Relaxed structures from a DFT study of gaseous RuH4; name: ruthenium tetrahydride

They can include metastable forms and fragments. An ion may have rearranged or come apart. Learned potentials proposed many of the starting structures.

The neutral form of RuH4 (4 H and 1 Ru atoms, singlet), relaxed in ωB97X-D3(BJ):
5
pbc="F F F"
Ru 0.167 -0.475 -0.49
H -0.192 0.546 0.562
H -1.254 -0.605 0.112
H 0.209 1.001 -0.951
H 1.07 -0.467 0.767

The cation of RuH4 (4 H and 1 Ru atoms, charge +1, doublet), relaxed in ωB97X-D3(BJ):
5
pbc="F F F"
Ru 0.064 -0.504 -0.764
H -1.174 0.255 0.008
H -0.982 -0.473 0.505
H 0.95 0.725 -0.124
H 1.141 -0.004 0.374

The anion of RuH4 (4 H and 1 Ru atoms, charge -1, doublet), relaxed in ωB97X-D3(BJ):
5
pbc="F F F"
Ru 0.117 -0.132 -0.037
H -0.224 0.91 1.091
H -1.32 -0.728 -0.498
H -0.034 0.697 -1.421
H 1.461 -0.747 0.865
